Relaxed structures: Cmcm DyCl3(021) on Cmcm Ta3N5(001)

2 cells of DyCl3(021) on 4 of Ta3N5(001), with [100] along [100]; the film is strained by +2.6% and −0.7% in the plane and −0.9% along its normal. The learned potential PET-MAD placed the film on the substrate, for up to three pairs of terminations. DFT then relaxed up to 6 Å on each side of the interface, with the rest of the substrate held and the rest of the film rigid, and the same atoms of each slab alone.

The interface (48 Cl, 16 Dy, 100 N and 60 Ta atoms), relaxed in r2SCAN+rVV10:
224
Lattice="3.874 0 0 0 20.4808 0 0 0 60.48" pbc="T T F"
N 1.934 2.02 7.59
N 3.871 7.14 7.59
N 1.934 12.26 7.59
N 3.871 17.38 7.59
Ta 3.871 1.461 7.856
Ta 1.934 6.581 7.856
Ta 3.871 11.702 7.856
Ta 1.934 16.822 7.856
N 1.935 4.817 8.313
N 3.872 9.937 8.313
N 1.935 15.057 8.313
N 3.872 20.177 8.313
Ta 1.936 3.241 9.416
Ta 3.873 8.361 9.416
Ta 1.936 13.481 9.416
Ta 3.873 18.601 9.416
N 3.873 2.507 9.525
N 1.936 7.627 9.525
N 3.873 12.748 9.525
N 1.936 17.868 9.525
N 1.939 4.658 10.924
N 0.002 9.778 10.924
N 1.939 14.898 10.924
N 0.002 20.018 10.924
N 1.937 1.987 11.327
N 3.873 7.107 11.327
N 1.937 12.227 11.327
N 3.873 17.347 11.327
Ta 0.002 1.381 11.525
Ta 1.94 6.501 11.525
Ta 0.002 11.621 11.525
Ta 1.94 16.741 11.525
Ta 1.937 3.752 12.737
Ta 0 8.872 12.737
Ta 1.937 13.992 12.737
Ta 0 19.112 12.737
N 0 3.158 12.877
N 1.937 8.278 12.877
N 0 13.398 12.877
N 1.937 18.518 12.877
N 0 0.482 13.345
N 1.937 5.602 13.345
N 0 10.722 13.345
N 1.937 15.842 13.345
Ta 0 2.016 14.689
N 1.937 2.694 14.689
Ta 1.937 7.136 14.689
N 0 7.814 14.689
Ta 0 12.257 14.689
N 1.937 12.934 14.689
Ta 1.937 17.377 14.689
N 0 18.054 14.689
N 0 0.482 16.033
N 1.937 5.602 16.033
N 0 10.722 16.033
N 1.937 15.842 16.033
N 0 3.158 16.5
N 1.937 8.278 16.5
N 0 13.398 16.5
N 1.937 18.518 16.5
Ta 1.937 3.752 16.64
Ta 0 8.872 16.64
Ta 1.937 13.992 16.64
Ta 0 19.112 16.64
Ta 0 1.369 17.873
Ta 1.937 6.489 17.873
Ta 0 11.609 17.873
Ta 1.937 16.729 17.873
N 1.937 1.963 18.013
N 0 7.083 18.013
N 1.937 12.203 18.013
N 0 17.323 18.013
N 1.937 4.639 18.481
N 0 9.759 18.481
N 1.937 14.879 18.481
N 0 19.999 18.481
N 0 2.426 19.825
Ta 1.937 3.104 19.825
N 1.937 7.547 19.825
Ta 0 8.224 19.825
N 0 12.667 19.825
Ta 1.937 13.344 19.825
N 1.937 17.787 19.825
Ta 0 18.464 19.825
N 1.937 4.639 21.169
N 0 9.759 21.169
N 1.937 14.879 21.169
N 0 19.999 21.169
N 1.937 1.963 21.636
N 0 7.083 21.636
N 1.937 12.203 21.636
N 0 17.323 21.636
Ta 0 1.369 21.776
Ta 1.937 6.489 21.776
Ta 0 11.609 21.776
Ta 1.937 16.729 21.776
Ta 1.937 3.752 23.009
Ta 0 8.872 23.009
Ta 1.937 13.992 23.009
Ta 0 19.112 23.009
N 0 3.158 23.149
N 1.937 8.278 23.149
N 0 13.398 23.149
N 1.937 18.518 23.149
N 0 0.482 23.617
N 1.937 5.602 23.617
N 0 10.722 23.617
N 1.937 15.842 23.617
Ta 0 2.016 24.961
N 1.937 2.694 24.961
Ta 1.937 7.136 24.961
N 0 7.814 24.961
Ta 0 12.257 24.961
N 1.937 12.934 24.961
Ta 1.937 17.377 24.961
N 0 18.054 24.961
N 0 0.482 26.305
N 1.937 5.602 26.305
N 0 10.722 26.305
N 1.937 15.842 26.305
N 0 3.158 26.772
N 1.937 8.278 26.772
N 0 13.398 26.772
N 1.937 18.518 26.772
Ta 1.937 3.752 26.912
Ta 0 8.872 26.912
Ta 1.937 13.992 26.912
Ta 0 19.112 26.912
Ta 0 1.372 28.136
Ta 1.937 6.508 28.107
Ta 0 11.623 28.126
Ta 1.937 16.784 28.122
N 1.937 1.982 28.34
N 0 7.087 28.316
N 1.937 12.215 28.328
N 0 17.337 28.311
N 1.937 4.649 28.721
N 0 9.763 28.715
N 1.937 14.903 28.728
N 0 20.011 28.715
N 1.937 7.58 30.129
N 1.937 17.83 30.125
N 0 2.493 30.209
Ta 1.937 3.254 30.178
Ta 0 8.302 30.182
N 0 12.768 30.18
Ta 1.937 13.565 30.175
Ta 0 18.559 30.227
N 1.937 4.829 31.282
N 0 9.898 31.295
N 0 20.149 31.345
N 1.937 15.025 31.402
Ta 1.937 6.57 31.839
Ta 0 11.619 31.822
Ta 3.874 1.391 31.908
Ta 1.937 16.809 31.883
N 0 17.371 31.925
N 0 7.154 31.983
N 1.937 1.981 32.233
N 1.937 12.171 32.183
Cl 3.873 4.089 33.309
Cl 3.874 14.33 33.755
Dy 1.937 12.756 34.361
Cl 3.874 0.863 34.529
Dy 1.937 2.824 34.478
Cl 0 10.878 34.461
Cl 1.936 17.044 34.487
Cl 1.936 6.178 34.91
Cl 3.873 3.683 36.419
Cl 1.935 14.128 36.601
Cl 1.936 8.598 36.826
Cl 3.872 18.676 36.801
Dy 3.873 6.554 36.924
Dy 1.935 16.765 37.107
Cl 1.936 0.877 37.725
Cl 3.873 11.19 37.796
Cl 1.936 5.538 38.414
Cl 3.872 15.81 38.622
Dy 1.936 10.111 39.265
Dy 3.873 20.352 39.265
Cl 3.872 8.106 39.432
Cl 1.935 18.346 39.432
Cl 3.872 2.681 39.878
Cl 1.935 12.921 39.878
Cl 1.936 0.391 41.202
Cl 3.873 10.632 41.202
Cl 3.874 5.209 41.645
Cl 1.937 15.449 41.645
Dy 1.935 3.205 41.816
Dy 3.872 13.445 41.816
Cl 1.936 7.805 42.563
Cl 3.873 18.046 42.563
Cl 3.873 2.16 43.314
Cl 1.936 12.4 43.314
Dy 3.873 6.763 44.063
Dy 1.936 17.003 44.063
Cl 1.935 4.757 44.231
Cl 3.872 14.998 44.231
Cl 3.872 9.573 44.676
Cl 1.935 19.813 44.676
Cl 1.936 7.283 46
Cl 3.873 17.524 46
Cl 1.937 1.86 46.444
Cl 3.874 12.1 46.444
Dy 1.935 10.097 46.614
Dy 3.872 20.337 46.614
Cl 3.873 4.463 47.31
Cl 1.936 14.703 47.31
Cl 3.872 9.068 48.119
Cl 1.935 19.308 48.119
Dy 1.935 3.453 48.827
Dy 3.872 13.693 48.827
Cl 3.873 1.448 49.047
Cl 1.936 11.688 49.047
Cl 1.936 6.259 49.39
Cl 3.873 16.499 49.39
Cl 3.872 3.998 50.784
Cl 1.935 14.238 50.784
Dy 3.872 6.836 51.296
Dy 1.935 17.077 51.296
Cl 1.94 8.755 51.409
Cl 0.003 18.996 51.409
Cl 1.935 5.897 52.915
Cl 3.872 16.137 52.915

The strained slab of Cmcm DyCl3(021) alone (48 Cl and 16 Dy atoms), relaxed in r2SCAN+rVV10:
64
Lattice="3.874 0 0 0 20.4808 0 0 0 33.6" pbc="T T F"
Cl 3.868 4.129 6.824
Cl 1.931 14.369 6.824
Cl 3.871 1.271 8.33
Cl 1.934 11.511 8.33
Dy 1.93 3.19 8.442
Dy 3.867 13.43 8.442
Cl 1.931 6.028 8.955
Cl 3.868 16.269 8.955
Cl 3.868 3.767 10.348
Cl 1.931 14.007 10.348
Cl 1.931 8.577 10.693
Cl 3.868 18.818 10.693
Dy 3.868 6.572 10.911
Dy 1.931 16.813 10.911
Cl 1.932 0.958 11.623
Cl 3.869 11.198 11.623
Cl 1.931 5.562 12.429
Cl 3.868 15.803 12.429
Dy 1.932 10.17 13.127
Dy 3.869 20.41 13.127
Cl 3.868 8.164 13.294
Cl 1.931 18.405 13.294
Cl 3.869 2.739 13.74
Cl 1.932 12.98 13.74
Cl 1.932 0.45 15.063
Cl 3.869 10.691 15.063
Cl 3.87 5.267 15.507
Cl 1.933 15.508 15.507
Dy 1.931 3.263 15.678
Dy 3.868 13.504 15.678
Cl 1.932 7.864 16.425
Cl 3.869 18.104 16.425
Cl 3.869 2.219 17.176
Cl 1.932 12.459 17.176
Dy 3.869 6.822 17.925
Dy 1.932 17.062 17.925
Cl 1.931 4.816 18.092
Cl 3.868 15.056 18.092
Cl 3.869 9.631 18.538
Cl 1.932 19.872 18.538
Cl 1.932 7.342 19.861
Cl 3.869 17.582 19.861
Cl 1.933 1.919 20.305
Cl 3.87 12.159 20.305
Dy 1.931 10.155 20.476
Dy 3.868 20.395 20.476
Cl 3.869 4.521 21.172
Cl 1.932 14.762 21.172
Cl 3.868 9.126 21.98
Cl 1.931 19.367 21.98
Dy 1.932 3.512 22.688
Dy 3.869 13.752 22.688
Cl 3.869 1.507 22.909
Cl 1.932 11.747 22.909
Cl 1.932 6.317 23.252
Cl 3.869 16.558 23.252
Cl 3.869 4.056 24.645
Cl 1.932 14.297 24.645
Dy 3.868 6.895 25.158
Dy 1.931 17.135 25.158
Cl 1.936 8.814 25.271
Cl 3.873 19.054 25.271
Cl 1.931 5.955 26.776
Cl 3.868 16.196 26.776

The interface (48 Cl, 16 Dy, 100 N and 60 Ta atoms), relaxed in r2SCAN+rVV10:
224
Lattice="3.874 0 0 0 20.4808 0 0 0 60.48" pbc="T T F"
N 1.934 2.02 7.438
N 3.871 7.14 7.438
N 1.934 12.26 7.438
N 3.871 17.38 7.438
Ta 3.871 1.461 7.704
Ta 1.934 6.581 7.704
Ta 3.871 11.702 7.704
Ta 1.934 16.822 7.704
N 1.935 4.817 8.16
N 3.872 9.937 8.16
N 1.935 15.057 8.16
N 3.872 20.177 8.16
Ta 1.936 3.241 9.263
Ta 3.873 8.361 9.263
Ta 1.936 13.481 9.263
Ta 3.873 18.601 9.263
N 3.873 2.507 9.373
N 1.936 7.627 9.373
N 3.873 12.748 9.373
N 1.936 17.868 9.373
N 1.939 4.658 10.771
N 0.002 9.778 10.771
N 1.939 14.898 10.771
N 0.002 20.018 10.771
N 1.937 1.987 11.175
N 3.873 7.107 11.175
N 1.937 12.227 11.175
N 3.873 17.347 11.175
Ta 0.002 1.381 11.372
Ta 1.94 6.501 11.372
Ta 0.002 11.621 11.372
Ta 1.94 16.741 11.372
Ta 1.937 3.752 12.585
Ta 0 8.872 12.585
Ta 1.937 13.992 12.585
Ta 0 19.112 12.585
N 0 3.158 12.725
N 1.937 8.278 12.725
N 0 13.398 12.725
N 1.937 18.518 12.725
N 0 0.482 13.192
N 1.937 5.602 13.192
N 0 10.722 13.192
N 1.937 15.842 13.192
Ta 0 2.016 14.536
N 1.937 2.694 14.536
Ta 1.937 7.136 14.536
N 0 7.814 14.536
Ta 0 12.257 14.536
N 1.937 12.934 14.536
Ta 1.937 17.377 14.536
N 0 18.054 14.536
N 0 0.482 15.88
N 1.937 5.602 15.88
N 0 10.722 15.88
N 1.937 15.842 15.88
N 0 3.158 16.348
N 1.937 8.278 16.348
N 0 13.398 16.348
N 1.937 18.518 16.348
Ta 1.937 3.752 16.488
Ta 0 8.872 16.488
Ta 1.937 13.992 16.488
Ta 0 19.112 16.488
Ta 0 1.369 17.721
Ta 1.937 6.489 17.721
Ta 0 11.609 17.721
Ta 1.937 16.729 17.721
N 1.937 1.963 17.861
N 0 7.083 17.861
N 1.937 12.203 17.861
N 0 17.323 17.861
N 1.937 4.639 18.328
N 0 9.759 18.328
N 1.937 14.879 18.328
N 0 19.999 18.328
N 0 2.426 19.672
Ta 1.937 3.104 19.672
N 1.937 7.547 19.672
Ta 0 8.224 19.672
N 0 12.667 19.672
Ta 1.937 13.344 19.672
N 1.937 17.787 19.672
Ta 0 18.464 19.672
N 1.937 4.639 21.016
N 0 9.759 21.016
N 1.937 14.879 21.016
N 0 19.999 21.016
N 1.937 1.963 21.484
N 0 7.083 21.484
N 1.937 12.203 21.484
N 0 17.323 21.484
Ta 0 1.369 21.624
Ta 1.937 6.489 21.624
Ta 0 11.609 21.624
Ta 1.937 16.729 21.624
Ta 1.937 3.752 22.857
Ta 0 8.872 22.857
Ta 1.937 13.992 22.857
Ta 0 19.112 22.857
N 0 3.158 22.997
N 1.937 8.278 22.997
N 0 13.398 22.997
N 1.937 18.518 22.997
N 0 0.482 23.464
N 1.937 5.602 23.464
N 0 10.722 23.464
N 1.937 15.842 23.464
Ta 0 2.016 24.808
N 1.937 2.694 24.808
Ta 1.937 7.136 24.808
N 0 7.814 24.808
Ta 0 12.257 24.808
N 1.937 12.934 24.808
Ta 1.937 17.377 24.808
N 0 18.054 24.808
N 0 0.482 26.152
N 1.937 5.602 26.152
N 0 10.722 26.152
N 1.937 15.842 26.152
N 0 3.158 26.62
N 1.937 8.278 26.62
N 0 13.398 26.62
N 1.937 18.518 26.62
Ta 1.937 3.752 26.76
Ta 0 8.872 26.76
Ta 1.937 13.992 26.76
Ta 0 19.112 26.76
Ta 3.873 1.396 27.955
Ta 1.915 6.509 27.98
Ta 0.001 11.637 27.955
Ta 1.959 16.749 27.98
N 1.934 1.971 28.169
N 3.847 7.1 28.182
N 1.94 12.211 28.169
N 0.027 17.341 28.182
N 1.938 4.649 28.559
N 3.853 9.776 28.57
N 1.938 14.889 28.558
N 0.021 20.016 28.571
N 3.863 2.472 29.987
Ta 1.92 3.222 30.048
N 1.866 7.647 30.039
Ta 3.799 8.413 30.047
N 0.01 12.713 29.988
Ta 1.953 13.462 30.049
N 2.007 17.887 30.04
Ta 0.074 18.653 30.048
N 1.844 4.81 31.133
N 2.026 15.05 31.133
N 3.823 9.94 31.19
N 0.05 20.18 31.19
Ta 3.872 1.466 31.679
Ta 1.823 6.524 31.721
Ta 0.001 11.707 31.679
Ta 2.048 16.764 31.722
N 1.926 2.038 31.849
N 1.947 12.279 31.849
N 3.755 7.115 32.074
N 0.117 17.355 32.075
Cl 1.746 9.324 33.627
Cl 2.126 19.56 33.626
Cl 1.718 5.694 34.162
Cl 2.155 15.931 34.162
Dy 3.616 7.664 34.454
Dy 0.255 17.902 34.458
Cl 3.111 2.32 35.365
Cl 0.752 12.56 35.362
Cl 1.395 7.929 36.451
Cl 2.469 18.169 36.45
Dy 1.166 3.19 37.07
Cl 3.202 5.108 37.062
Dy 2.697 13.431 37.067
Cl 0.661 15.349 37.057
Cl 1.003 0.444 37.559
Cl 2.861 10.685 37.559
Cl 3 2.635 38.969
Cl 0.863 12.877 38.967
Cl 2.902 8.06 39.338
Cl 0.965 18.3 39.338
Dy 0.963 10.064 39.509
Dy 2.9 20.304 39.509
Cl 0.964 5.463 40.256
Cl 2.901 15.704 40.256
Cl 0.964 0.868 41.007
Cl 2.901 11.108 41.007
Dy 2.901 6.506 41.756
Dy 0.964 16.746 41.756
Cl 0.963 8.511 41.924
Cl 2.9 18.752 41.924
Cl 2.901 3.696 42.369
Cl 0.964 13.936 42.369
Cl 0.965 5.985 43.693
Cl 2.902 16.226 43.693
Cl 2.902 1.168 44.136
Cl 0.965 11.408 44.136
Dy 0.963 3.172 44.307
Dy 2.9 13.412 44.307
Cl 2.901 8.812 45.054
Cl 0.964 19.052 45.054
Cl 2.901 4.216 45.805
Cl 0.964 14.457 45.805
Dy 0.964 9.854 46.554
Dy 2.901 20.095 46.554
Cl 0.963 1.619 46.722
Cl 2.9 11.86 46.722
Cl 0.964 7.044 47.168
Cl 2.901 17.285 47.168
Cl 2.901 9.321 48.493
Cl 0.964 19.561 48.493
Cl 0.968 4.499 48.928
Cl 2.905 14.739 48.928
Dy 2.9 6.522 49.12
Dy 0.963 16.763 49.12
Cl 2.904 1.81 49.789
Cl 0.967 12.05 49.789
Cl 0.964 7.548 50.611
Cl 2.901 17.789 50.611
Dy 0.967 2.941 51.284
Dy 2.904 13.181 51.284
Cl 2.903 4.923 51.56
Cl 0.966 15.163 51.56
Cl 2.905 2.067 53
Cl 0.968 12.308 53

The strained slab of Cmcm DyCl3(021) alone (48 Cl and 16 Dy atoms), relaxed in r2SCAN+rVV10:
64
Lattice="3.874 0 0 0 20.4808 0 0 0 33.6" pbc="T T F"
Cl 0.964 7.604 6.845
Cl 2.903 17.846 6.847
Cl 0.965 4.762 8.294
Cl 2.903 15.003 8.294
Dy 2.902 6.744 8.555
Dy 0.966 16.986 8.556
Cl 2.902 2.153 9.225
Cl 0.964 12.394 9.225
Cl 0.965 7.885 10.05
Cl 2.903 18.126 10.052
Dy 0.965 3.18 10.721
Dy 2.901 13.42 10.721
Cl 2.902 5.205 10.906
Cl 0.965 15.446 10.906
Cl 0.963 0.392 11.346
Cl 2.9 10.633 11.346
Cl 2.902 2.661 12.664
Cl 0.964 12.902 12.663
Cl 2.9 8.082 13.111
Cl 0.963 18.323 13.111
Dy 0.962 10.086 13.281
Dy 2.899 20.327 13.281
Cl 0.963 5.486 14.028
Cl 2.9 15.726 14.028
Cl 0.963 0.89 14.779
Cl 2.9 11.131 14.779
Dy 2.9 6.528 15.528
Dy 0.963 16.769 15.528
Cl 0.962 8.534 15.696
Cl 2.899 18.774 15.696
Cl 2.899 3.718 16.142
Cl 0.962 13.959 16.142
Cl 0.963 6.008 17.465
Cl 2.9 16.248 17.465
Cl 2.9 1.191 17.909
Cl 0.963 11.431 17.909
Dy 0.962 3.195 18.079
Dy 2.899 13.435 18.079
Cl 2.9 8.834 18.826
Cl 0.963 19.075 18.826
Cl 2.9 4.239 19.577
Cl 0.963 14.479 19.577
Dy 0.963 9.877 20.326
Dy 2.9 20.117 20.326
Cl 0.962 1.642 20.494
Cl 2.899 11.882 20.494
Cl 0.962 7.067 20.94
Cl 2.899 17.307 20.94
Cl 2.9 9.344 22.265
Cl 0.963 19.584 22.265
Cl 0.967 4.522 22.701
Cl 2.904 14.762 22.701
Dy 2.899 6.545 22.892
Dy 0.962 16.785 22.892
Cl 2.903 1.833 23.562
Cl 0.966 12.073 23.562
Cl 0.963 7.571 24.383
Cl 2.9 17.811 24.383
Dy 0.966 2.963 25.057
Dy 2.903 13.204 25.057
Cl 2.902 4.945 25.332
Cl 0.965 15.186 25.332
Cl 2.904 2.09 26.772
Cl 0.967 12.33 26.772
